Relaxed structures from a DFT study of CH3CNCH3 adsorbed on Si-terminated MnP-type RhSi(011) (axes b < a < c)

They can include metastable forms and reference structures, such as a clean host or a free molecule. Learned potentials proposed many of the starting structures, and made any amorphous part.

A slab (C3H6NRh48Si48), relaxed in rev-vdW-DF2 with the first 48 atoms held:
106
Lattice="13.2151 0 0 -5.5688 11.9845 0 0 0 25" pbc="T T F"
Si 12.645 1.027 6
Si 5.431 1.414 6
Si 7.949 4.023 6
Si 0.735 4.41 6
Si 3.253 7.019 6
Si 9.255 7.406 6
Si -1.443 10.016 6
Si 4.559 10.403 6
Rh 10.353 0.718 6.726
Rh 1.421 2.201 6.726
Rh 5.657 3.714 6.726
Rh 9.94 5.197 6.726
Rh 0.961 6.71 6.726
Rh 5.244 8.194 6.726
Rh -3.735 9.707 6.726
Rh 0.548 11.19 6.726
Rh 3.475 0.243 6.992
Rh 7.711 1.756 6.992
Rh -1.221 3.239 6.992
Rh 3.015 4.752 6.992
Rh 7.298 6.235 6.992
Rh -1.681 7.748 6.992
Rh 2.602 9.231 6.992
Rh 6.838 10.744 6.992
Si 3.701 2.543 7.718
Si 9.702 2.93 7.718
Si -0.995 5.539 7.718
Si 5.006 5.926 7.718
Si 7.524 8.535 7.718
Si 0.31 8.922 7.718
Si 2.828 11.531 7.718
Si -4.386 11.918 7.718
Si 0.161 2.173 8.795
Si 6.162 2.559 8.795
Si 8.68 5.169 8.795
Si 1.466 5.556 8.795
Si 3.984 8.165 8.795
Si -3.23 8.552 8.795
Si -0.712 11.161 8.795
Si 5.289 11.548 8.795
Rh 6.848 0.35 9.521
Rh 11.084 1.863 9.521
Rh 2.152 3.346 9.521
Rh 6.388 4.859 9.521
Rh -2.544 6.343 9.521
Rh 1.692 7.856 9.521
Rh 5.975 9.339 9.521
Rh -3.004 10.852 9.521
Rh 8.439 2.916 9.727
Rh -0.475 4.389 9.733
Rh 3.745 5.931 9.716
Rh 8.045 7.387 9.727
Rh -0.951 8.914 9.733
Rh 3.35 10.384 9.734
Rh 7.572 11.907 9.735
Rh 4.249 1.431 9.802
Si 4.427 3.747 10.45
Si 9.125 0.708 10.48
Si 1.935 1.072 10.507
Si 10.443 4.079 10.479
Si -0.27 6.699 10.476
Si 5.755 7.076 10.485
Si 8.251 9.695 10.483
Si 1.059 10.06 10.479
Si 5.602 0.394 11.661
Si 11.704 0.786 11.664
Si 0.913 3.438 11.662
Si 6.975 3.802 11.654
Si 9.43 6.451 11.66
Si 2.309 6.762 11.657
Si 4.747 9.44 11.668
Si -2.39 9.783 11.671
Rh 3.024 4.54 12.208
Rh 7.131 6.158 12.249
Rh 3.297 0.14 12.324
Rh 7.696 1.565 12.254
Rh -1.392 3.158 12.259
Rh -1.683 7.563 12.261
Rh 2.444 9.135 12.254
Rh 6.831 10.558 12.265
Rh 0.706 1.16 12.514
Rh 5.013 2.528 12.495
Rh 9.218 4.156 12.496
Rh 0.316 5.614 12.488
Rh 4.524 7.141 12.494
Rh 8.829 8.62 12.495
Rh -0.157 10.125 12.51
Rh 4.139 11.619 12.498
Si 9.922 1.947 13.024
Si -1.995 5.333 13.036
Si 0.549 7.914 13.041
Si 1.851 11.299 13.034
Si 2.692 2.352 13.085
Si 5.217 4.966 13.146
Si 6.527 8.31 13.059
Si -4.162 10.917 13.06
C 5.52 2.859 14.434
N 5.575 4.136 14.74
H 5.527 0.813 15.099
C 5.771 1.814 15.471
H 6.839 1.832 15.756
H 6.032 5.788 15.924
C 5.925 4.702 16.04
H 5.179 2.022 16.38
H 6.876 4.286 16.402
H 5.136 4.495 16.78

A slab (C3H6NRh48Si48), relaxed in rev-vdW-DF2 with the first 48 atoms held:
106
Lattice="13.2151 0 0 -5.5688 11.9845 0 0 0 25" pbc="T T F"
Si 12.645 1.027 6
Si 5.431 1.414 6
Si 7.949 4.023 6
Si 0.735 4.41 6
Si 3.253 7.019 6
Si 9.255 7.406 6
Si -1.443 10.016 6
Si 4.559 10.403 6
Rh 10.353 0.718 6.726
Rh 1.421 2.201 6.726
Rh 5.657 3.714 6.726
Rh 9.94 5.197 6.726
Rh 0.961 6.71 6.726
Rh 5.244 8.194 6.726
Rh -3.735 9.707 6.726
Rh 0.548 11.19 6.726
Rh 3.475 0.243 6.992
Rh 7.711 1.756 6.992
Rh -1.221 3.239 6.992
Rh 3.015 4.752 6.992
Rh 7.298 6.235 6.992
Rh -1.681 7.748 6.992
Rh 2.602 9.231 6.992
Rh 6.838 10.744 6.992
Si 3.701 2.543 7.718
Si 9.702 2.93 7.718
Si -0.995 5.539 7.718
Si 5.006 5.926 7.718
Si 7.524 8.535 7.718
Si 0.31 8.922 7.718
Si 2.828 11.531 7.718
Si -4.386 11.918 7.718
Si 0.161 2.173 8.795
Si 6.162 2.559 8.795
Si 8.68 5.169 8.795
Si 1.466 5.556 8.795
Si 3.984 8.165 8.795
Si -3.23 8.552 8.795
Si -0.712 11.161 8.795
Si 5.289 11.548 8.795
Rh 6.848 0.35 9.521
Rh 11.084 1.863 9.521
Rh 2.152 3.346 9.521
Rh 6.388 4.859 9.521
Rh -2.544 6.343 9.521
Rh 1.692 7.856 9.521
Rh 5.975 9.339 9.521
Rh -3.004 10.852 9.521
Rh 8.443 2.919 9.737
Rh -0.473 4.392 9.733
Rh 3.742 5.916 9.73
Rh 8.048 7.392 9.735
Rh -0.951 8.917 9.732
Rh 3.35 10.386 9.734
Rh 7.565 11.906 9.727
Rh 4.215 1.387 9.791
Si 9.123 0.711 10.488
Si 1.922 1.077 10.47
Si 4.422 3.721 10.472
Si 10.451 4.077 10.482
Si -0.27 6.704 10.478
Si 5.752 7.078 10.485
Si 8.239 9.709 10.475
Si 1.057 10.074 10.471
Si -2.426 9.8 11.647
Si 5.639 0.48 11.655
Si 11.711 0.789 11.664
Si 0.922 3.461 11.659
Si 7.015 3.797 11.667
Si 9.44 6.445 11.659
Si 2.31 6.794 11.662
Si 4.742 9.455 11.668
Rh 7.714 1.59 12.285
Rh -1.368 3.16 12.262
Rh 3.005 4.587 12.267
Rh 7.136 6.164 12.27
Rh -1.689 7.582 12.259
Rh 2.436 9.159 12.259
Rh 6.828 10.56 12.28
Rh 3.375 0.117 12.428
Rh 0.735 1.14 12.466
Rh 5.002 2.647 12.479
Rh 9.245 4.162 12.506
Rh 0.316 5.641 12.497
Rh 4.535 7.164 12.503
Rh 8.824 8.617 12.454
Rh -0.158 10.156 12.497
Rh 4.143 11.633 12.507
Si 9.948 1.951 13.046
Si 5.241 4.949 13.031
Si -1.981 5.345 13.041
Si 0.536 7.946 13.037
Si 1.849 11.331 13.032
Si 2.685 2.372 13.052
Si 6.53 8.34 13.062
Si -4.209 10.904 13.189
C -2.17 11.579 14.39
N -3.284 10.982 14.77
H 5.259 0.513 14.969
C -1.102 11.871 15.394
H -0.653 10.925 15.748
H -4.563 9.983 16.075
C -3.585 10.479 16.106
H 4.034 0.395 16.275
H -2.826 9.75 16.427
H -3.624 11.302 16.837

A slab (C3H6NRh48Si48), relaxed in rev-vdW-DF2 with the first 48 atoms held:
106
Lattice="13.2151 0 0 -5.5688 11.9845 0 0 0 25" pbc="T T F"
Si 12.645 1.027 6
Si 5.431 1.414 6
Si 7.949 4.023 6
Si 0.735 4.41 6
Si 3.253 7.019 6
Si 9.255 7.406 6
Si -1.443 10.016 6
Si 4.559 10.403 6
Rh 10.353 0.718 6.726
Rh 1.421 2.201 6.726
Rh 5.657 3.714 6.726
Rh 9.94 5.197 6.726
Rh 0.961 6.71 6.726
Rh 5.244 8.194 6.726
Rh -3.735 9.707 6.726
Rh 0.548 11.19 6.726
Rh 3.475 0.243 6.992
Rh 7.711 1.756 6.992
Rh -1.221 3.239 6.992
Rh 3.015 4.752 6.992
Rh 7.298 6.235 6.992
Rh -1.681 7.748 6.992
Rh 2.602 9.231 6.992
Rh 6.838 10.744 6.992
Si 3.701 2.543 7.718
Si 9.702 2.93 7.718
Si -0.995 5.539 7.718
Si 5.006 5.926 7.718
Si 7.524 8.535 7.718
Si 0.31 8.922 7.718
Si 2.828 11.531 7.718
Si -4.386 11.918 7.718
Si 0.161 2.173 8.795
Si 6.162 2.559 8.795
Si 8.68 5.169 8.795
Si 1.466 5.556 8.795
Si 3.984 8.165 8.795
Si -3.23 8.552 8.795
Si -0.712 11.161 8.795
Si 5.289 11.548 8.795
Rh 6.848 0.35 9.521
Rh 11.084 1.863 9.521
Rh 2.152 3.346 9.521
Rh 6.388 4.859 9.521
Rh -2.544 6.343 9.521
Rh 1.692 7.856 9.521
Rh 5.975 9.339 9.521
Rh -3.004 10.852 9.521
Rh 4.223 1.395 9.734
Rh 8.452 2.929 9.745
Rh 3.744 5.913 9.728
Rh 8.047 7.384 9.732
Rh -0.954 8.927 9.739
Rh 3.349 10.38 9.743
Rh 7.568 11.909 9.732
Rh -0.449 4.412 9.772
Si -0.266 6.74 10.428
Si 9.125 0.708 10.487
Si 1.933 1.074 10.478
Si 4.429 3.702 10.48
Si 10.465 4.07 10.506
Si 5.749 7.074 10.479
Si 8.248 9.695 10.471
Si 1.074 10.06 10.485
Si -2.395 9.768 11.649
Si 5.621 0.459 11.667
Si 11.692 0.784 11.67
Si 0.905 3.402 11.668
Si 7.003 3.778 11.664
Si 9.453 6.403 11.669
Si 2.276 6.781 11.656
Si 4.723 9.436 11.67
Rh 3 4.56 12.243
Rh -1.707 7.547 12.201
Rh 3.317 0.15 12.258
Rh 7.711 1.572 12.27
Rh -1.407 3.123 12.298
Rh 7.133 6.147 12.257
Rh 2.425 9.123 12.306
Rh 6.829 10.55 12.255
Rh 0.258 5.55 12.366
Rh 0.716 1.135 12.501
Rh 5.009 2.63 12.502
Rh 9.226 4.154 12.507
Rh 4.522 7.142 12.497
Rh 8.83 8.606 12.476
Rh -0.17 10.139 12.472
Rh 4.13 11.606 12.496
Si 2.713 2.322 13.046
Si 5.23 4.937 13.034
Si 6.523 8.319 13.035
Si -4.156 10.909 13.035
Si 9.935 1.921 13.08
Si 0.509 7.938 13.122
Si 1.826 11.313 13.055
Si -2.004 5.269 13.259
N 0.02 6.696 14.325
C -1.482 6.76 14.256
H -3.248 7.537 15.185
H 1.745 6.117 15.355
C -2.163 7.507 15.367
H -1.803 8.549 15.435
C 0.664 6.191 15.537
H 0.271 5.191 15.776
H -1.998 7.018 16.344
H 0.486 6.865 16.391

A slab (C3H6NRh48Si48), relaxed in rev-vdW-DF2 with the first 48 atoms held:
106
Lattice="13.2151 0 0 -5.5688 11.9845 0 0 0 25" pbc="T T F"
Si 12.645 1.027 6
Si 5.431 1.414 6
Si 7.949 4.023 6
Si 0.735 4.41 6
Si 3.253 7.019 6
Si 9.255 7.406 6
Si -1.443 10.016 6
Si 4.559 10.403 6
Rh 10.353 0.718 6.726
Rh 1.421 2.201 6.726
Rh 5.657 3.714 6.726
Rh 9.94 5.197 6.726
Rh 0.961 6.71 6.726
Rh 5.244 8.194 6.726
Rh -3.735 9.707 6.726
Rh 0.548 11.19 6.726
Rh 3.475 0.243 6.992
Rh 7.711 1.756 6.992
Rh -1.221 3.239 6.992
Rh 3.015 4.752 6.992
Rh 7.298 6.235 6.992
Rh -1.681 7.748 6.992
Rh 2.602 9.231 6.992
Rh 6.838 10.744 6.992
Si 3.701 2.543 7.718
Si 9.702 2.93 7.718
Si -0.995 5.539 7.718
Si 5.006 5.926 7.718
Si 7.524 8.535 7.718
Si 0.31 8.922 7.718
Si 2.828 11.531 7.718
Si -4.386 11.918 7.718
Si 0.161 2.173 8.795
Si 6.162 2.559 8.795
Si 8.68 5.169 8.795
Si 1.466 5.556 8.795
Si 3.984 8.165 8.795
Si -3.23 8.552 8.795
Si -0.712 11.161 8.795
Si 5.289 11.548 8.795
Rh 6.848 0.35 9.521
Rh 11.084 1.863 9.521
Rh 2.152 3.346 9.521
Rh 6.388 4.859 9.521
Rh -2.544 6.343 9.521
Rh 1.692 7.856 9.521
Rh 5.975 9.339 9.521
Rh -3.004 10.852 9.521
Rh 4.223 1.396 9.713
Rh 8.441 2.921 9.732
Rh -0.473 4.387 9.736
Rh 3.746 5.913 9.734
Rh 8.048 7.392 9.737
Rh -0.952 8.91 9.73
Rh 3.352 10.384 9.732
Rh 7.57 11.921 9.734
Si 9.125 0.708 10.473
Si 1.918 1.093 10.488
Si 4.429 3.696 10.475
Si 10.45 4.079 10.485
Si -0.268 6.701 10.475
Si 5.75 7.08 10.485
Si 8.248 9.705 10.498
Si 1.054 10.069 10.475
Si 5.606 0.455 11.648
Si 11.716 0.788 11.668
Si 0.907 3.401 11.667
Si 7.005 3.791 11.661
Si 9.434 6.458 11.661
Si 2.317 6.77 11.661
Si 4.755 9.441 11.662
Si -2.407 9.78 11.679
Rh 3.307 0.153 12.198
Rh 7.705 1.573 12.252
Rh -1.392 3.161 12.28
Rh 3 4.543 12.252
Rh 7.132 6.167 12.264
Rh -1.682 7.569 12.262
Rh 2.443 9.15 12.253
Rh 6.826 10.544 12.254
Rh 5.019 2.634 12.497
Rh 9.227 4.165 12.501
Rh 0.32 5.617 12.479
Rh 4.535 7.156 12.506
Rh 8.838 8.632 12.51
Rh -0.164 10.145 12.494
Rh 4.142 11.621 12.488
Rh 0.68 1.099 12.646
Si 9.924 1.944 13.025
Si 2.727 2.293 13.037
Si 5.229 4.941 13.033
Si -1.984 5.342 13.038
Si 0.549 7.93 13.029
Si 1.834 11.325 13.029
Si 6.532 8.347 13.086
Si -4.102 10.902 13.232
C 0.442 0.545 14.647
N -4.47 11.43 14.957
H 11.79 1.031 15.473
H -0.286 2.375 15.482
C -0.365 1.293 15.65
H -3.589 10.001 16.187
C -4.377 10.762 16.25
H 7.888 10.265 16.5
H -0.12 1.046 16.695
H -4.122 11.474 17.047
